Relaxed crystal structures

GaMo2O6 (Pc), relaxed in r2SCAN+U:
{"group": "Pc", "cell": {"a": 4.599, "b": 4.601, "c": 10.311, "beta": 115.91}, "sites": [["Ga", "2a", 0, 0.2487, 0], ["Mo", "2a", 0.3281, 0.2502, 0.3331], ["Mo", "2a", 0.667, 0.2526, 0.6648], ["O", "2a", 0.0452, 0.4588, 0.8367], ["O", "2a", 0.3003, 0.0425, 0.4941], ["O", "2a", 0.3627, 0.4419, 0.1649], ["O", "2a", 0.6394, 0.0537, 0.8332], ["O", "2a", 0.7036, 0.4431, 0.4983], ["O", "2a", 0.9777, 0.0546, 0.1661]]}

TaMo2O6 (P42nm), relaxed in r2SCAN+U:
{"group": "P4_2nm", "cell": {"a": 4.763, "c": 9.396}, "sites": [["Ta", "2a", 0, 0, 0], ["Mo", "2a", 0, 0, 0.336], ["Mo", "2a", 0, 0, 0.6669], ["O", "4c", 0.2936, 0.2936, 0.0069], ["O", "4c", 0.3102, 0.3102, 0.3412], ["O", "4c", 0.2988, 0.2988, 0.6606]]}

NbMo2O6 (Pc), relaxed in r2SCAN+U:
{"group": "Pc", "cell": {"a": 4.759, "b": 4.772, "c": 10.497, "beta": 116.46}, "sites": [["Nb", "2a", 0, 0.2408, 0], ["Mo", "2a", 0.3266, 0.2581, 0.3343], ["Mo", "2a", 0.6586, 0.2543, 0.6657], ["O", "2a", 0.0218, 0.0545, 0.8411], ["O", "2a", 0.2857, 0.4603, 0.5034], ["O", "2a", 0.3463, 0.0463, 0.1588], ["O", "2a", 0.6365, 0.4323, 0.836], ["O", "2a", 0.6969, 0.0505, 0.5063], ["O", "2a", 0.9442, 0.4471, 0.1584]]}

TaMo2O6 (Pc), relaxed in r2SCAN+U:
{"group": "Pc", "cell": {"a": 4.761, "b": 4.769, "c": 10.505, "beta": 116.5}, "sites": [["Ta", "2a", 0, 0.2436, 0], ["Mo", "2a", 0.3296, 0.2568, 0.3347], ["Mo", "2a", 0.6609, 0.2521, 0.6659], ["O", "2a", 0.0251, 0.0547, 0.8417], ["O", "2a", 0.2885, 0.4599, 0.504], ["O", "2a", 0.3494, 0.0473, 0.1587], ["O", "2a", 0.6411, 0.4326, 0.8369], ["O", "2a", 0.7016, 0.0485, 0.5066], ["O", "2a", 0.9481, 0.4477, 0.1583]]}
